Relaxed structures: F-43m SiC(110) on P21/c La2Si2O7(011)

6 cells of SiC(110) on 1 of La2Si2O7(011), with [1-1-2] along [100]; the film is strained by +4.8% and +1.8% in the plane and −0.8% along its normal. The learned potential PET-MAD placed the film on the substrate, for up to three pairs of terminations. DFT then relaxed up to 6 Å on each side of the interface, with the rest of the substrate held and the rest of the film rigid, and the same atoms of each slab alone.

The interface (72 C, 24 La, 84 O and 96 Si atoms), relaxed in r2SCAN+rVV10:
276
Lattice="5.4243 0 0 -0.0936 15.7818 0 0 0 53.76" pbc="T T F"
La 4.159 8.813 7.305
La 4.361 2.788 7.51
O 2.598 10.458 7.522
O 1.254 2.454 7.738
O -0.059 10.707 7.881
O 0.51 7.665 7.964
O 4.003 0.796 8.123
La 3.93 12.674 8.514
Si 1.398 10.665 8.615
O 2.923 4.249 8.709
O 0.158 4.462 8.78
O 3.037 7.548 8.829
Si 1.486 3.535 8.913
O 5.3 14.545 9.189
Si 1.482 7.847 9.255
O 1.75 12.05 9.347
Si 4.056 15.571 9.371
O 2.789 14.564 9.504
O 1.398 9.43 9.684
La 4.201 5.778 10.156
O 1.453 2.929 10.456
O 0.997 6.945 10.488
O 4.534 12.316 10.601
O 4.272 0.711 10.719
La 1.281 13.653 11.095
O 3.96 10.018 11.675
Si 1.524 3.777 11.843
O 2.748 4.847 11.841
O 3.736 7.356 11.928
Si 4.138 11.605 11.988
O 0.158 4.639 12.122
Si 4.211 0.273 12.269
O -0.082 15.005 12.619
Si 3.972 8.756 12.665
O 2.79 12.223 12.654
O 2.753 15.262 12.696
La 1.401 6.818 12.82
O -0.044 11.924 12.984
O 1.871 2.879 13.134
O 4.497 1.539 13.225
O 5.337 8.669 13.56
O 2.748 8.839 13.768
La 4.075 3.812 13.959
La 1.358 0.878 14.118
La 4.066 13.662 14.392
La 1.349 10.728 14.551
O 2.677 5.701 14.743
O 0.087 5.87 14.95
O 0.927 13.001 15.285
O 3.553 11.661 15.377
O 0.044 2.616 15.526
La 4.023 7.722 15.691
Si 1.452 5.784 15.846
O 2.578 15.059 15.815
O 2.634 2.317 15.857
O -0.011 15.317 15.891
Si 1.214 14.267 16.24
O 5.299 9.881 16.348
Si 1.278 2.92 16.538
O 1.738 7.153 16.646
Si 3.943 10.743 16.642
O 1.448 4.509 16.847
O 2.71 9.691 16.751
La 4.108 0.986 17.331
O 1.217 13.835 17.803
O 0.888 2.108 17.874
O 4.537 7.585 17.917
O 4.113 11.64 17.988
La 1.317 8.707 18.459
O 3.976 5.184 18.943
O 2.715 0.002 19.039
O 3.686 2.54 19.145
Si 1.388 14.732 19.149
Si 4.147 6.773 19.252
O 0.031 15.594 19.443
Si 4.117 11.208 19.551
Si 3.973 3.909 19.945
O 2.79 7.377 19.934
O 5.342 10.158 19.899
O 2.753 10.415 19.976
La 1.401 1.971 20.1
O 5.38 7.077 20.264
O 1.778 13.814 20.414
O 4.404 12.474 20.505
O 5.337 3.823 20.84
O 2.748 3.993 21.048
La 3.982 14.747 21.239
La 1.264 11.813 21.398
La 4.066 8.816 21.672
La 1.349 5.881 21.831
O 2.677 0.854 22.023
O 0.087 1.024 22.23
O 0.927 8.154 22.566
O 3.553 6.814 22.657
O -0.049 13.551 22.806
O 2.612 13.33 22.919
La 4.023 2.875 22.971
Si 1.457 0.913 23.092
O 2.578 10.213 23.095
O -0.024 10.428 23.205
Si 1.207 9.41 23.574
O 5.327 5.1 23.671
Si 1.273 13.842 23.697
O 1.762 2.29 23.865
Si 3.951 5.931 23.942
O 2.767 4.817 23.97
O 1.415 15.416 24.054
La 3.951 11.912 24.575
O 1.11 12.846 24.927
O 1.135 8.999 25.223
O 4.64 2.696 25.322
O 3.963 6.814 25.35
La 1.412 3.793 25.637
O 3.691 13.647 26.302
O 2.448 10.934 26.411
O 5.248 11.106 26.372
O 3.767 0.488 26.484
Si 1.065 10.125 26.473
O 0.624 15.078 26.495
Si 4.178 2.082 26.722
O 0.1 5.314 26.737
Si 4.112 6.012 26.805
Si 4.493 14.908 26.847
O 2.732 5.282 27.025
O 2.771 2.629 27.233
La 1.363 12.899 27.177
La 1.383 7.163 27.514
O 0.012 2.162 27.804
O 0.884 9.443 28.015
La 1.812 0.656 28.11
O 4.301 7.091 28.052
O 4.617 14.823 28.479
Si 0.167 9.983 29.6
Si 5.272 2.308 29.671
Si 3.79 7.444 29.716
C 3.913 9.261 29.712
C 0.349 11.868 29.689
C 3.779 1.279 29.802
C 0.222 4.079 29.757
C 2.094 6.609 29.778
C 2.117 14.424 29.765
Si 3.832 15.205 29.894
Si 1.841 4.805 29.978
Si 1.903 12.648 30.133
C 1.096 1.379 31.053
C 1.172 9.269 31.123
Si 2.986 9.893 31.148
Si 2.893 2.028 31.206
C 2.962 3.99 31.205
Si 4.735 4.744 31.199
C 4.765 6.666 31.171
Si 1.134 7.34 31.205
Si 4.804 12.537 31.184
Si 1.103 15.178 31.208
C 3.041 11.842 31.263
C 4.782 14.478 31.282
Si 0.211 2.064 32.693
C 0.226 4.025 32.747
Si 3.852 7.328 32.736
Si 0.245 9.92 32.7
C 3.847 1.38 32.755
Si 2.027 4.694 32.776
C 2.045 6.653 32.756
C 3.858 9.271 32.752
C 0.257 11.887 32.754
Si 2.046 12.558 32.804
C 2.029 14.538 32.763
Si 3.823 15.195 32.78
C 1.165 1.382 34.235
Si 2.97 2.045 34.278
C 2.968 4.004 34.276
Si 4.768 4.679 34.278
C 4.766 6.637 34.268
Si 1.142 7.312 34.278
C 1.146 9.269 34.26
Si 2.95 9.923 34.267
C 2.957 11.892 34.297
Si 4.752 12.56 34.273
C 4.735 14.526 34.29
Si 1.101 15.204 34.278
C 3.897 1.377 35.805
Si 0.27 2.046 35.805
C 0.265 4.008 35.805
Si 2.062 4.676 35.805
C 2.057 6.638 35.805
Si 3.855 7.307 35.805
C 3.85 9.268 35.805
Si 0.223 9.937 35.805
C 0.218 11.899 35.805
Si 2.016 12.567 35.805
C 2.01 14.529 35.805
Si 3.808 15.198 35.805
C 1.185 1.377 37.331
Si 2.982 2.046 37.332
C 2.977 4.008 37.331
Si 4.775 4.676 37.332
C 4.769 6.638 37.331
Si 1.143 7.307 37.332
C 1.138 9.268 37.331
Si 2.935 9.937 37.332
C 2.93 11.899 37.331
Si 4.728 12.567 37.332
C 4.723 14.529 37.331
Si 1.096 15.198 37.332
C 3.897 1.377 38.858
Si 0.27 2.046 38.858
C 0.265 4.008 38.858
Si 2.062 4.676 38.858
C 2.057 6.638 38.858
Si 3.855 7.307 38.858
C 3.85 9.268 38.858
Si 0.223 9.937 38.858
C 0.218 11.899 38.858
Si 2.016 12.567 38.858
C 2.01 14.529 38.858
Si 3.808 15.198 38.858
C 1.185 1.377 40.385
Si 2.982 2.046 40.385
C 2.977 4.008 40.385
Si 4.775 4.676 40.385
C 4.769 6.638 40.385
Si 1.143 7.307 40.385
C 1.138 9.268 40.385
Si 2.935 9.937 40.385
C 2.93 11.899 40.385
Si 4.728 12.567 40.385
C 4.723 14.529 40.385
Si 1.096 15.198 40.385
C 3.901 1.375 41.91
Si 0.274 2.045 41.91
C 0.27 4.005 41.91
Si 2.067 4.675 41.91
C 2.062 6.635 41.91
Si 3.859 7.306 41.91
C 3.855 9.266 41.91
Si 0.227 9.936 41.91
C 0.223 11.896 41.91
Si 2.02 12.566 41.91
C 2.015 14.526 41.91
Si 3.812 15.196 41.91
C 1.18 1.381 43.437
Si 2.981 2.049 43.415
C 2.973 4.011 43.437
Si 4.773 4.679 43.415
C 4.765 6.641 43.437
Si 1.141 7.309 43.415
C 1.133 9.272 43.437
Si 2.934 9.94 43.415
C 2.926 11.902 43.437
Si 4.726 12.57 43.415
C 4.718 14.532 43.437
Si 1.095 15.2 43.415
C 3.927 1.353 44.992
Si 0.271 2.044 45.011
C 0.296 3.983 44.992
Si 2.064 4.675 45.011
C 2.088 6.613 44.992
Si 3.856 7.305 45.011
C 3.881 9.244 44.992
Si 0.225 9.935 45.011
C 0.249 11.874 44.992
Si 2.017 12.565 45.011
C 2.041 14.504 44.992
Si 3.81 15.196 45.011
Si 2.802 2.181 46.214
Si 4.595 4.811 46.214
Si 0.963 7.442 46.214
Si 2.755 10.072 46.214
Si 4.548 12.702 46.214
Si 0.916 15.332 46.214
C 1.25 1.319 46.412
C 3.043 3.949 46.412
C 4.835 6.58 46.412
C 1.204 9.21 46.412
C 2.996 11.84 46.412
C 4.788 14.471 46.412

The strained slab of F-43m SiC(110) alone (72 C and 72 Si atoms), relaxed in r2SCAN+rVV10:
144
Lattice="5.4243 0 0 -0.0936 15.7818 0 0 0 30.24" pbc="T T F"
C 4.022 1.285 6.786
C 0.39 3.916 6.786
C 2.181 6.546 6.786
C 3.974 9.175 6.786
C 0.342 11.805 6.787
C 2.135 14.436 6.786
Si 0.168 2.134 6.975
Si 1.961 4.764 6.974
Si 3.752 7.393 6.974
Si 0.121 10.023 6.975
Si 1.913 12.655 6.975
Si 3.705 15.286 6.974
C 1.28 1.318 8.218
Si 3.05 2.008 8.19
C 3.072 3.947 8.217
Si 4.842 4.638 8.19
C 4.864 6.578 8.219
Si 1.209 7.268 8.19
C 1.234 9.208 8.219
Si 3.003 9.898 8.191
C 3.025 11.838 8.218
Si 4.795 12.529 8.192
C 4.817 14.469 8.218
Si 1.162 15.159 8.19
C 3.954 1.351 9.775
Si 0.329 2.019 9.785
C 0.322 3.982 9.775
Si 2.121 4.649 9.784
C 2.112 6.612 9.776
Si 3.912 7.278 9.785
C 3.907 9.241 9.776
Si 0.281 9.91 9.784
C 0.276 11.873 9.776
Si 2.075 12.54 9.784
C 2.066 14.503 9.775
Si 3.865 15.17 9.784
C 1.252 1.343 11.301
Si 3.051 2.012 11.298
C 3.045 3.974 11.3
Si 4.844 4.642 11.298
C 4.837 6.604 11.3
Si 1.211 7.274 11.299
C 1.206 9.235 11.299
Si 3.005 9.903 11.298
C 2.998 11.865 11.3
Si 4.797 12.534 11.299
C 4.79 14.496 11.299
Si 1.165 15.164 11.298
C 3.961 1.345 12.83
Si 0.335 2.014 12.831
C 0.33 3.975 12.83
Si 2.127 4.644 12.831
C 2.122 6.605 12.83
Si 3.92 7.274 12.831
C 3.915 9.236 12.83
Si 0.288 9.905 12.831
C 0.283 11.866 12.83
Si 2.08 12.535 12.831
C 2.075 14.496 12.83
Si 3.873 15.165 12.831
C 1.249 1.345 14.357
Si 3.047 2.014 14.357
C 3.042 3.975 14.357
Si 4.839 4.644 14.357
C 4.834 6.605 14.357
Si 1.208 7.274 14.357
C 1.202 9.236 14.357
Si 3 9.905 14.357
C 2.995 11.866 14.357
Si 4.793 12.535 14.357
C 4.787 14.496 14.357
Si 1.161 15.165 14.357
C 3.961 1.345 15.883
Si 0.335 2.014 15.884
C 0.33 3.975 15.883
Si 2.127 4.644 15.884
C 2.122 6.605 15.883
Si 3.92 7.274 15.884
C 3.915 9.236 15.883
Si 0.288 9.905 15.884
C 0.283 11.866 15.883
Si 2.08 12.535 15.884
C 2.075 14.496 15.883
Si 3.873 15.165 15.884
C 1.249 1.345 17.41
Si 3.047 2.014 17.41
C 3.042 3.975 17.41
Si 4.839 4.644 17.41
C 4.834 6.605 17.41
Si 1.208 7.274 17.41
C 1.202 9.236 17.41
Si 3 9.905 17.41
C 2.995 11.866 17.41
Si 4.793 12.535 17.41
C 4.787 14.496 17.41
Si 1.161 15.165 17.41
C 3.966 1.342 18.936
Si 0.339 2.013 18.936
C 0.334 3.972 18.936
Si 2.131 4.643 18.936
C 2.127 6.603 18.936
Si 3.924 7.273 18.936
C 3.919 9.233 18.936
Si 0.292 9.903 18.936
C 0.287 11.863 18.936
Si 2.084 12.534 18.936
C 2.08 14.494 18.936
Si 3.877 15.164 18.936
Si 3.045 2.016 20.441
Si 4.838 4.646 20.441
Si 1.206 7.277 20.441
Si 2.999 9.907 20.441
Si 4.791 12.537 20.441
Si 1.159 15.168 20.441
C 1.245 1.348 20.462
C 3.037 3.978 20.462
C 4.83 6.609 20.462
C 1.198 9.239 20.462
C 2.991 11.869 20.462
C 4.783 14.5 20.462
C 3.992 1.32 22.017
Si 0.336 2.012 22.036
C 0.36 3.95 22.017
Si 2.129 4.642 22.036
C 2.153 6.581 22.017
Si 3.921 7.272 22.036
C 3.945 9.211 22.017
Si 0.289 9.902 22.036
C 0.314 11.841 22.017
Si 2.082 12.533 22.036
C 2.106 14.472 22.017
Si 3.874 15.163 22.036
Si 2.867 2.148 23.24
Si 4.659 4.779 23.24
Si 1.027 7.409 23.24
Si 2.82 10.039 23.24
Si 4.612 12.67 23.24
Si 0.981 15.3 23.24
C 1.315 1.286 23.437
C 3.107 3.917 23.437
C 4.9 6.547 23.437
C 1.268 9.177 23.437
C 3.061 11.808 23.437
C 4.853 14.438 23.437
